Relaxed structures: Fm-3m Pt(111) on P63mc BeO(0001)B

4 cells of Pt(111) on 4 of BeO(0001)B, with [1-10] along [11-20]; the film is strained by −3.4% and −3.4% in the plane and +4.7% along its normal. The learned potential PET-MAD placed the film on the substrate, for up to three pairs of terminations. DFT then relaxed up to 6 Å on each side of the interface, with the rest of the substrate held and the rest of the film rigid, and the same atoms of each slab alone.

The interface (Be36O36Pt24), relaxed in r2SCAN+rVV10:
96
Lattice="5.3774 0 0 2.6887 4.657 0 0 0 46.08" pbc="T T F"
Be 2.721 1.573 6.848
Be 5.344 1.572 6.849
Be 4.033 3.843 6.85
O 1.345 0.776 7.006
O 4.032 0.836 7.046
O 2.739 3.077 7.046
O 5.326 3.075 7.046
Be 4.034 0.738 8.645
Be 2.657 3.123 8.646
Be 5.41 3.122 8.645
Be 1.345 0.775 8.762
O 2.683 1.548 9.217
O 5.383 1.547 9.217
O 4.033 3.886 9.217
O 6.722 3.88 9.234
Be 2.689 1.552 10.863
Be 5.377 1.552 10.863
Be 4.033 3.881 10.863
Be 6.722 3.881 10.863
O 1.344 0.776 11.396
O 4.033 0.776 11.396
O 2.689 3.105 11.396
O 5.377 3.105 11.396
Be 1.344 0.776 13.046
Be 4.033 0.776 13.046
Be 2.689 3.105 13.046
Be 5.377 3.105 13.046
O 2.689 1.552 13.579
O 5.377 1.552 13.579
O 4.033 3.881 13.579
O 6.722 3.881 13.579
Be 2.689 1.552 15.229
Be 5.377 1.552 15.229
Be 4.033 3.881 15.229
Be 6.722 3.881 15.229
O 1.344 0.776 15.762
O 4.033 0.776 15.762
O 2.689 3.105 15.762
O 5.377 3.105 15.762
Be 1.344 0.776 17.412
Be 4.033 0.776 17.412
Be 2.689 3.105 17.412
Be 5.377 3.105 17.412
O 2.689 1.552 17.945
O 5.377 1.552 17.945
O 4.033 3.881 17.945
O 6.722 3.881 17.945
Be 2.689 1.552 19.595
Be 5.377 1.552 19.595
Be 4.033 3.881 19.595
Be 6.722 3.881 19.595
O 1.344 0.776 20.128
O 4.033 0.776 20.128
O 2.689 3.105 20.128
O 5.377 3.105 20.128
Be 5.379 3.106 21.747
Be 1.353 0.781 21.778
Be 4.027 0.781 21.778
Be 2.691 3.097 21.778
O 5.379 1.557 22.288
O 4.038 3.88 22.288
O 6.721 3.88 22.288
O 2.69 1.553 22.378
Be 5.381 1.636 23.909
Be 4.108 3.841 23.908
Be 6.654 3.842 23.909
Be 2.692 1.554 24.11
O 5.381 3.107 24.437
O 1.276 0.737 24.507
O 4.108 0.737 24.508
O 2.693 3.189 24.507
Be 0.007 0.001 25.321
Pt 1.377 0.79 27.125
Pt 4.026 0.791 27.119
Pt 2.703 3.083 27.123
Pt 5.389 3.106 27.072
Pt 5.368 3.084 29.644
Pt 1.329 0.752 29.683
Pt 4.024 0.751 29.681
Pt 2.679 3.081 29.684
Pt 1.976 1.966 32.073
Pt 4.666 1.969 32.06
Pt 3.32 4.295 32.074
Pt 6.008 4.293 32.063
Pt 1.004 0.946 34.456
Pt 3.693 0.946 34.456
Pt 2.348 3.275 34.456
Pt 5.037 3.275 34.456
Pt 2.348 0.166 36.819
Pt 5.037 0.166 36.819
Pt 3.692 2.495 36.819
Pt 6.381 2.495 36.819
Pt 2.346 1.721 39.229
Pt 5.034 1.721 39.229
Pt 3.69 4.049 39.229
Pt 6.379 4.049 39.229

The strained slab of Fm-3m Pt(111) alone (Pt24), relaxed in r2SCAN+rVV10:
24
Lattice="5.3774 0 0 2.6887 4.657 0 0 0 25.6" pbc="T T F"
Pt 2.554 1.498 6.845
Pt 5.243 1.498 6.845
Pt 3.899 3.826 6.845
Pt 6.588 3.826 6.844
Pt 1.21 1.167 9.245
Pt 3.899 1.167 9.245
Pt 2.555 3.495 9.245
Pt 5.244 3.495 9.245
Pt 2.556 1.061 11.623
Pt 5.245 1.061 11.623
Pt 3.901 3.389 11.623
Pt 6.59 3.389 11.623
Pt 1.212 0.89 14.014
Pt 3.901 0.89 14.014
Pt 2.557 3.219 14.014
Pt 5.245 3.219 14.014
Pt 2.556 0.111 16.377
Pt 5.245 0.111 16.377
Pt 3.901 2.439 16.377
Pt 6.589 2.439 16.377
Pt 2.554 1.665 18.787
Pt 5.242 1.665 18.787
Pt 3.898 3.994 18.787
Pt 6.587 3.994 18.787

The interface (Be36O36Pt24), relaxed in r2SCAN+rVV10:
96
Lattice="5.3774 0 0 2.6887 4.657 0 0 0 46.08" pbc="T T F"
O 2.693 4.628 6.517
Be 1.168 0.667 7.492
Be 4.239 0.66 7.48
Be 2.678 3.329 7.466
O 2.69 1.535 7.793
Be 5.376 3.11 8.107
O 6.68 3.858 8.248
O 5.388 1.595 8.251
O 4.056 3.853 8.253
Be 2.692 1.552 9.673
Be 5.375 1.518 9.86
Be 4.024 3.886 9.856
Be 6.747 3.886 9.861
O 1.372 0.784 10.334
O 4.007 0.78 10.336
O 2.701 3.077 10.334
O 5.384 3.094 10.367
Be 1.344 0.776 11.989
Be 4.033 0.776 11.989
Be 2.689 3.105 11.989
Be 5.377 3.105 11.989
O 2.689 1.552 12.522
O 5.377 1.552 12.522
O 4.033 3.881 12.522
O 6.722 3.881 12.522
Be 2.689 1.552 14.172
Be 5.377 1.552 14.172
Be 4.033 3.881 14.172
Be 6.722 3.881 14.172
O 1.344 0.776 14.705
O 4.033 0.776 14.705
O 2.689 3.105 14.705
O 5.377 3.105 14.705
Be 1.344 0.776 16.355
Be 4.033 0.776 16.355
Be 2.689 3.105 16.355
Be 5.377 3.105 16.355
O 2.689 1.552 16.888
O 5.377 1.552 16.888
O 4.033 3.881 16.888
O 6.722 3.881 16.888
Be 2.689 1.552 18.538
Be 5.377 1.552 18.538
Be 4.033 3.881 18.538
Be 6.722 3.881 18.538
O 1.344 0.776 19.071
O 4.033 0.776 19.071
O 2.689 3.105 19.071
O 5.377 3.105 19.071
Be 1.344 0.776 20.721
Be 4.033 0.776 20.721
Be 2.689 3.105 20.721
Be 5.377 3.105 20.721
O 2.689 1.552 21.255
O 5.377 1.552 21.255
O 4.033 3.881 21.255
O 6.722 3.881 21.255
Be 2.685 1.548 22.898
Be 5.387 1.547 22.897
Be 4.035 3.886 22.898
Be 6.723 3.88 22.898
O 1.346 0.774 23.394
O 4.037 0.76 23.448
O 2.676 3.112 23.449
O 5.394 3.109 23.448
Be 1.349 0.775 25.041
Be 4.035 0.84 25.1
Be 2.748 3.07 25.102
Be 5.323 3.07 25.097
O 2.684 1.546 25.505
O 5.389 1.546 25.498
O 4.037 3.888 25.501
Pt 6.721 3.875 27.386
Pt 2.687 1.546 27.691
Pt 5.379 1.546 27.677
Pt 4.033 3.878 27.677
Pt 6.734 3.876 30.122
Pt 2.702 1.548 30.213
Pt 5.389 1.548 30.203
Pt 4.045 3.877 30.204
Pt 0.133 0.068 32.588
Pt 2.83 0.067 32.585
Pt 1.481 2.404 32.584
Pt 4.17 2.399 32.597
Pt 1.632 0.95 34.957
Pt 4.321 0.95 34.957
Pt 2.976 3.278 34.957
Pt 5.665 3.278 34.957
Pt 2.976 1.73 37.32
Pt 5.664 1.73 37.32
Pt 4.32 4.058 37.32
Pt 7.009 4.058 37.32
Pt 0.285 0.175 39.729
Pt 2.973 0.175 39.729
Pt 1.629 2.503 39.729
Pt 4.318 2.503 39.729
